Relaxed structures: P3121 Se(10-10) on Fd-3m Ge(110)

4 cells of Se(10-10) on 4 of Ge(110), with [1-21-3] along [1-1-2]; the film is strained by +4.7% and −0.3% in the plane and −2.3% along its normal. The learned potential PET-MAD placed the film on the substrate, for up to three pairs of terminations. DFT then relaxed up to 6 Å on each side of the interface, with the rest of the substrate held and the rest of the film rigid, and the same atoms of each slab alone.

The interface (Ge88H8Se72), relaxed in r2SCAN+rVV10:
168
Lattice="4.0008 5.658 0 -12.0024 5.658 0 0 0 57.6" pbc="T T F"
H -3.99 1.942 7.162
H 0.011 1.942 7.162
H -10.001 5.136 7.159
H -6 5.136 7.159
H -1.999 5.136 7.159
H 2.002 5.136 7.159
H -7.991 7.6 7.162
H -3.99 7.6 7.162
Ge -3.997 2.852 8.404
Ge 0.004 2.852 8.404
Ge -5.997 4.229 8.404
Ge -1.997 4.229 8.404
Ge 2.004 4.229 8.404
Ge -7.998 8.509 8.404
Ge -3.997 8.509 8.404
Ge -5.997 9.887 8.404
Ge 0.004 1.418 10.375
Ge -9.998 5.659 10.376
Ge -5.998 5.659 10.376
Ge -1.997 5.659 10.376
Ge 2.004 5.659 10.376
Ge -7.998 7.076 10.375
Ge -3.997 7.076 10.375
Ge 0.004 7.076 10.375
Ge -3.999 2.829 12.378
Ge 0.002 2.829 12.378
Ge -5.999 4.246 12.378
Ge -1.998 4.246 12.378
Ge 2.003 4.246 12.378
Ge -8 8.487 12.378
Ge -3.999 8.487 12.378
Ge -5.999 9.904 12.378
Ge 0 1.415 14.379
Ge -10.002 5.658 14.379
Ge -6.001 5.658 14.379
Ge -2 5.658 14.379
Ge 2 5.658 14.379
Ge -8.002 7.073 14.379
Ge -4.001 7.072 14.379
Ge 0 7.073 14.379
Ge -4.001 2.829 16.379
Ge 0 2.829 16.379
Ge -6.001 4.244 16.379
Ge -2 4.244 16.379
Ge 2 4.244 16.379
Ge -8.002 8.487 16.379
Ge -4.001 8.487 16.379
Ge -6.001 9.902 16.379
Ge 0 1.415 18.38
Ge -10.002 5.658 18.38
Ge -6.001 5.658 18.38
Ge -2 5.658 18.38
Ge 2 5.658 18.38
Ge -8.002 7.073 18.38
Ge -4.001 7.072 18.38
Ge 0 7.073 18.38
Ge -4.001 2.829 20.38
Ge 0 2.829 20.38
Ge -6.001 4.244 20.38
Ge -2 4.244 20.38
Ge 2 4.244 20.38
Ge -8.002 8.487 20.38
Ge -4.001 8.487 20.38
Ge -6.001 9.902 20.38
Ge 0 1.415 22.38
Ge -10.002 5.658 22.38
Ge -6.001 5.658 22.38
Ge -2 5.658 22.38
Ge 2 5.658 22.38
Ge -8.002 7.073 22.38
Ge -4.001 7.072 22.38
Ge 0 7.073 22.38
Ge -3.989 8.489 24.337
Ge -5.991 9.874 24.308
Ge -3.998 2.832 24.381
Ge -0.016 2.837 24.367
Ge 1.996 4.241 24.442
Ge -6.001 4.256 24.436
Ge -2.002 4.255 24.385
Ge -7.996 8.476 24.426
Ge -10.004 5.703 26.208
Ge -0.034 1.374 26.321
Ge -4.032 7.014 26.263
Ge -1.965 5.727 26.359
Ge -6.007 5.589 26.545
Ge 1.933 5.67 26.479
Ge -7.972 7.066 26.472
Ge 0.008 7.199 26.454
Ge -4.014 8.522 28.144
Ge -6.018 9.897 28.105
Ge -2.117 4.107 28.196
Ge -0.033 2.821 28.281
Ge -7.997 8.563 28.49
Ge -5.896 4.025 28.551
Ge 1.949 4.22 28.582
Ge -3.954 2.486 28.77
Se -9.717 6.084 29.587
Se -4.579 6.97 29.845
Se -1.042 1.613 30.09
Se -1.938 5.39 30.471
Se -6.699 4.298 30.828
Se -7.736 7.851 30.822
Se 1.79 4.126 31.061
Se -11.283 6.158 31.255
Se -5.546 8.481 31.368
Se 0.157 5.663 31.624
Se -3.125 3.62 31.665
Se -4.976 4.829 32.398
Se -1.085 3.509 34.049
Se -7.155 6.399 34.09
Se -2.108 7.725 34.058
Se -8.089 10.436 34.078
Se -8.426 4.526 34.84
Se -2.425 1.679 34.851
Se -3.389 5.896 34.931
Se -9.441 8.675 34.913
Se -4.463 2.616 35.721
Se 0.538 4.03 35.721
Se -10.464 5.445 35.721
Se -5.463 6.859 35.721
Se -0.621 1.417 37.694
Se -6.623 4.246 37.694
Se -1.622 5.661 37.694
Se -7.623 8.49 37.694
Se -2.939 3.818 38.501
Se 2.062 5.232 38.501
Se -8.94 6.647 38.501
Se -3.939 8.061 38.501
Se 1.038 1.909 39.37
Se -4.963 4.738 39.37
Se 0.038 6.152 39.37
Se -5.963 8.981 39.37
Se -1.122 3.539 41.343
Se -7.123 6.368 41.343
Se -2.122 7.783 41.343
Se -8.123 10.612 41.343
Se -2.439 1.696 42.15
Se -8.44 4.525 42.15
Se -3.439 5.94 42.15
Se -9.44 8.769 42.15
Se -4.463 2.616 43.019
Se 0.538 4.03 43.019
Se -10.464 5.445 43.019
Se -5.463 6.859 43.019
Se -0.621 1.417 44.992
Se -6.623 4.246 44.992
Se -1.622 5.661 44.992
Se -7.623 8.49 44.992
Se -2.939 3.818 45.799
Se 2.062 5.232 45.799
Se -8.94 6.647 45.799
Se -3.939 8.061 45.799
Se 1.03 1.915 46.642
Se -4.972 4.744 46.642
Se 0.029 6.158 46.642
Se -5.972 8.987 46.642
Se -1.176 3.646 48.733
Se -7.177 6.475 48.733
Se -2.176 7.89 48.733
Se -8.178 10.719 48.733
Se -2.464 1.839 49.644
Se -8.466 4.668 49.644
Se -3.465 6.083 49.644
Se -9.466 8.912 49.644
Se -4.518 2.724 50.387
Se 0.483 4.138 50.387
Se -10.52 5.553 50.387
Se -5.518 6.967 50.387

The strained slab of P3121 Se(10-10) alone (Se72), relaxed in r2SCAN+rVV10:
72
Lattice="4.0008 5.658 0 -12.0024 5.658 0 0 0 33.6" pbc="T T F"
Se -0.576 1.124 6.87
Se -6.577 3.954 6.87
Se -1.576 5.369 6.87
Se -7.577 8.197 6.871
Se -2.905 3.58 7.672
Se 2.096 4.994 7.672
Se -8.907 6.408 7.672
Se -3.905 7.823 7.672
Se 1.048 1.706 8.52
Se -4.953 4.535 8.52
Se 0.048 5.95 8.52
Se -5.953 8.778 8.52
Se -1.128 3.427 10.519
Se -7.129 6.256 10.519
Se -2.128 7.671 10.519
Se -8.129 10.499 10.519
Se -2.43 1.586 11.328
Se -8.432 4.415 11.328
Se -3.43 5.829 11.328
Se -9.432 8.658 11.328
Se -4.47 2.54 12.177
Se 0.531 3.955 12.177
Se -10.471 5.369 12.177
Se -5.47 6.784 12.177
Se -0.628 1.342 14.15
Se -6.63 4.171 14.15
Se -1.629 5.585 14.15
Se -7.63 8.414 14.15
Se -2.946 3.742 14.956
Se 2.055 5.157 14.956
Se -8.947 6.571 14.956
Se -3.946 7.986 14.956
Se 1.031 1.833 15.826
Se -4.97 4.662 15.826
Se 0.031 6.076 15.826
Se -5.97 8.905 15.826
Se -1.129 3.463 17.799
Se -7.13 6.292 17.799
Se -2.129 7.707 17.799
Se -8.13 10.536 17.799
Se -2.446 1.62 18.605
Se -8.447 4.449 18.605
Se -3.446 5.864 18.605
Se -9.447 8.693 18.605
Se -4.47 2.54 19.474
Se 0.531 3.955 19.474
Se -10.471 5.369 19.474
Se -5.47 6.784 19.474
Se -0.628 1.342 21.447
Se -6.63 4.171 21.447
Se -1.629 5.585 21.447
Se -7.63 8.414 21.447
Se -2.946 3.742 22.254
Se 2.055 5.157 22.254
Se -8.947 6.571 22.254
Se -3.946 7.986 22.254
Se 1.023 1.839 23.097
Se -4.979 4.668 23.097
Se 0.022 6.082 23.097
Se -5.979 8.912 23.097
Se -1.183 3.57 25.188
Se -7.184 6.399 25.188
Se -2.183 7.814 25.188
Se -8.184 10.643 25.188
Se -2.471 1.763 26.099
Se -8.473 4.592 26.099
Se -3.471 6.007 26.099
Se -9.473 8.836 26.099
Se -4.525 2.648 26.843
Se 0.476 4.062 26.843
Se -10.526 5.477 26.843
Se -5.525 6.892 26.843
